Relaxed structures from a DFT study of one H2 molecule on free-standing graphene with a Stone-Wales defect

They can include metastable forms, forms that only their symmetry keeps from distorting, and reference structures, such as a clean host or a free molecule. Many lattices were held, and may come from another functional. Learned potentials proposed many of the starting structures, and made any amorphous part.

A sheet (72 C atoms), relaxed in r2SCAN+rVV10:
72
Lattice="14.7365 0 0 -7.3683 12.7622 0 0 0 14" pbc="T T F"
C 6.706 8.716 6.427
C 6.649 10.09 6.371
C 4.195 10.166 6.427
C 5.414 10.803 6.371
C 5.475 8.047 6.503
C 4.232 8.765 6.503
C 7.964 8.095 6.613
C 3.029 10.944 6.613
C 7.73 10.925 6.607
C 5.596 12.157 6.607
C 8 6.683 6.748
C 9.138 8.89 6.738
C 1.787 10.269 6.748
C 3.13 12.359 6.738
C 11.804 0.253 6.784
C 6.773 5.983 6.817
C 5.52 6.675 6.751
C 3.02 8.118 6.751
C 1.795 8.857 6.817
C -5.683 10.349 6.784
C 7.056 12.222 6.774
C 9.261 0.32 6.886
C 9.237 5.988 6.88
C 10.435 6.738 6.932
C -4.353 8.18 6.886
C 0.568 10.993 6.88
C 0.618 12.406 6.932
C 9.293 1.732 6.97
C 11.816 1.686 7
C 10.557 2.413 7
C 8.051 2.45 7.038
C 10.514 3.848 7.03
C 8.039 3.867 7
C 6.801 4.582 7
C 9.272 4.565 6.962
C 4.304 6.023 7.001
C 3.065 6.739 7.001
C -1.903 8.197 7.038
C 0.567 8.181 7
C -3.146 8.914 6.97
C -0.67 8.895 7
C -3.188 10.349 7
C -0.682 10.312 6.962
C -1.924 11.03 7.03
C -4.447 11.076 7
C 6.751 0.357 7.068
C 6.8 1.769 7.12
C 11.721 4.582 7.114
C -3.066 6.025 7.068
C -1.868 6.774 7.12
C -1.892 12.442 7.114
C 0.312 0.54 7.225
C 13.051 2.414 7.215
C 5.574 3.905 7.183
C 0.595 6.779 7.183
C -4.435 12.51 7.215
C 4.239 0.403 7.262
C 5.581 2.493 7.252
C -1.77 3.872 7.262
C 4.348 4.644 7.25
C -0.632 6.08 7.252
C 1.848 6.088 7.25
C 1.773 0.605 7.393
C -0.362 1.838 7.393
C 4.339 1.818 7.387
C -0.595 4.667 7.387
C 3.136 3.997 7.498
C 1.894 4.715 7.498
C 1.954 1.959 7.629
C 3.173 2.596 7.573
C 0.719 2.672 7.629
C 0.662 4.046 7.573

A sheet (72 C and 2 H atoms), relaxed in r2SCAN+rVV10:
74
Lattice="14.7365 0 0 -7.3683 12.7622 0 0 0 14" pbc="T T F"
C 6.649 10.09 3.822
C 5.414 10.803 3.822
C 6.706 8.716 3.878
C 4.195 10.166 3.878
C 5.475 8.047 3.955
C 4.232 8.765 3.955
C 7.964 8.095 4.064
C 3.029 10.944 4.064
C 7.73 10.925 4.058
C 5.596 12.157 4.058
C 11.804 0.253 4.235
C 5.52 6.674 4.202
C 8 6.682 4.199
C 3.02 8.118 4.202
C 9.138 8.89 4.189
C -5.683 10.349 4.236
C 1.787 10.269 4.199
C 7.056 12.222 4.225
C 3.13 12.359 4.189
C 9.261 0.32 4.337
C 6.773 5.983 4.269
C 9.237 5.988 4.332
C -4.353 8.18 4.337
C 1.795 8.857 4.269
C 0.568 10.993 4.332
C 9.293 1.732 4.421
C 9.272 4.565 4.413
C 10.435 6.738 4.383
C -3.146 8.914 4.421
C -0.682 10.312 4.413
C 0.618 12.406 4.383
C 6.751 0.357 4.52
C 11.816 1.686 4.451
C 10.557 2.413 4.451
C 8.051 2.45 4.489
C 10.514 3.849 4.481
C 8.039 3.867 4.452
C 6.801 4.582 4.452
C -3.067 6.025 4.52
C 4.304 6.023 4.452
C 3.065 6.739 4.452
C -1.903 8.197 4.489
C 0.567 8.181 4.452
C -0.67 8.895 4.452
C -3.188 10.349 4.451
C -1.924 11.03 4.481
C -4.447 11.076 4.451
C 6.8 1.769 4.571
C 5.574 3.905 4.635
C 11.721 4.582 4.565
C -1.868 6.774 4.571
C 0.595 6.779 4.635
C -1.892 12.442 4.566
C 4.239 0.403 4.713
C 0.312 0.54 4.677
C 13.051 2.414 4.667
C 5.581 2.493 4.704
C -1.77 3.872 4.713
C 4.348 4.644 4.702
C -0.632 6.08 4.704
C 1.848 6.088 4.702
C -4.435 12.51 4.667
C 1.772 0.605 4.844
C -0.362 1.838 4.844
C 4.34 1.818 4.839
C -0.595 4.667 4.839
C 3.136 3.997 4.949
C 1.894 4.715 4.949
C 3.173 2.596 5.025
C 0.662 4.046 5.025
C 1.954 1.959 5.081
C 0.719 2.672 5.081
H 6.849 10.371 9.598
H 7.264 10.165 10.178

A sheet (72 C and 2 H atoms), relaxed in r2SCAN+rVV10:
74
Lattice="14.7365 0 0 -7.3683 12.7622 0 0 0 14" pbc="T T F"
C 6.642 10.087 4.819
C 5.407 10.8 4.819
C 6.699 8.714 4.882
C 4.189 10.163 4.882
C 5.468 8.045 4.964
C 4.225 8.762 4.964
C 7.724 10.922 5.048
C 5.589 12.155 5.048
C 7.957 8.093 5.066
C 3.022 10.942 5.066
C 11.797 0.251 5.227
C 5.514 6.673 5.215
C 7.994 6.681 5.203
C 3.014 8.116 5.215
C 9.132 8.888 5.186
C -5.689 10.347 5.227
C 1.781 10.267 5.203
C 7.05 12.221 5.21
C 3.123 12.357 5.186
C 9.254 0.319 5.334
C 6.767 5.981 5.278
C 9.231 5.987 5.332
C -4.359 8.178 5.334
C 1.789 8.856 5.277
C 0.562 10.992 5.332
C 9.286 1.731 5.418
C 11.81 1.685 5.442
C 10.551 2.412 5.446
C 9.266 4.563 5.414
C 10.429 6.736 5.381
C -3.152 8.912 5.418
C -3.194 10.347 5.446
C -0.689 10.31 5.413
C -4.453 11.075 5.442
C 0.611 12.404 5.381
C 6.745 0.355 5.518
C 8.045 2.449 5.49
C 10.508 3.847 5.478
C 8.033 3.865 5.455
C 6.795 4.58 5.46
C -3.072 6.023 5.518
C 4.298 6.022 5.467
C 3.059 6.738 5.467
C -1.91 8.196 5.49
C 0.561 8.179 5.459
C -0.676 8.894 5.454
C -1.931 11.028 5.478
C 6.794 1.767 5.572
C 5.568 3.904 5.645
C 11.715 4.581 5.562
C -1.875 6.772 5.572
C 0.589 6.778 5.644
C -1.898 12.441 5.562
C 4.233 0.402 5.709
C 0.307 0.54 5.657
C 13.045 2.413 5.657
C 5.575 2.491 5.708
C -1.776 3.871 5.709
C 4.342 4.643 5.715
C -0.638 6.078 5.708
C 1.842 6.087 5.715
C -4.441 12.508 5.657
C 1.767 0.605 5.83
C -0.368 1.837 5.831
C 4.333 1.816 5.84
C -0.602 4.666 5.84
C 3.167 2.594 6.029
C 0.655 4.044 6.029
C 3.13 3.996 5.96
C 1.887 4.713 5.96
C 1.948 1.957 6.076
C 0.713 2.669 6.076
H 0.442 0.149 8.481
H 0.2 0.07 9.181

A sheet (72 C and 2 H atoms), relaxed in r2SCAN+rVV10:
74
Lattice="14.7365 0 0 -7.3683 12.7622 0 0 0 14" pbc="T T F"
C 6.644 10.084 5.004
C 5.41 10.797 5.004
C 5.47 8.042 5.146
C 6.702 8.711 5.065
C 4.228 8.759 5.146
C 4.191 10.16 5.065
C 7.959 8.09 5.25
C 3.025 10.939 5.25
C 7.726 10.919 5.235
C 5.592 12.152 5.235
C 11.8 0.248 5.413
C 5.516 6.67 5.396
C 7.996 6.677 5.387
C 3.016 8.113 5.396
C 9.135 8.885 5.371
C -5.687 10.344 5.413
C 1.783 10.264 5.387
C 7.053 12.217 5.397
C 3.126 12.354 5.37
C 9.257 0.315 5.519
C 6.769 5.978 5.46
C 9.233 5.984 5.516
C -4.357 8.175 5.519
C 1.791 8.852 5.46
C 0.564 10.989 5.516
C 9.289 1.728 5.603
C 11.812 1.682 5.627
C 10.553 2.408 5.631
C 8.035 3.862 5.638
C 6.797 4.577 5.642
C 9.268 4.56 5.598
C 4.3 6.019 5.648
C 3.061 6.734 5.648
C 10.431 6.733 5.566
C 0.564 8.176 5.642
C -3.15 8.909 5.603
C -0.674 8.89 5.638
C -3.192 10.344 5.631
C -0.686 10.307 5.598
C -4.451 11.071 5.628
C 0.614 12.401 5.566
C 6.747 0.352 5.703
C 8.047 2.445 5.674
C 10.511 3.844 5.662
C 11.718 4.577 5.747
C -3.07 6.02 5.703
C -1.907 8.192 5.674
C -1.928 11.025 5.663
C -1.896 12.437 5.747
C 0.309 0.537 5.843
C 6.797 1.764 5.756
C 13.048 2.409 5.842
C 5.57 3.9 5.827
C -1.872 6.769 5.756
C 0.591 6.775 5.826
C -4.439 12.505 5.842
C 4.235 0.398 5.894
C 5.577 2.488 5.892
C -1.774 3.868 5.893
C 4.345 4.639 5.896
C -0.636 6.075 5.891
C 1.844 6.083 5.896
C 1.769 0.601 6.016
C -0.365 1.833 6.015
C 4.336 1.813 6.024
C -0.599 4.662 6.024
C 3.133 3.992 6.142
C 1.89 4.71 6.142
C 3.169 2.591 6.212
C 0.658 4.04 6.212
C 1.95 1.953 6.26
C 0.715 2.666 6.26
H 14.628 0.098 8.996
H 0.586 0.361 8.975
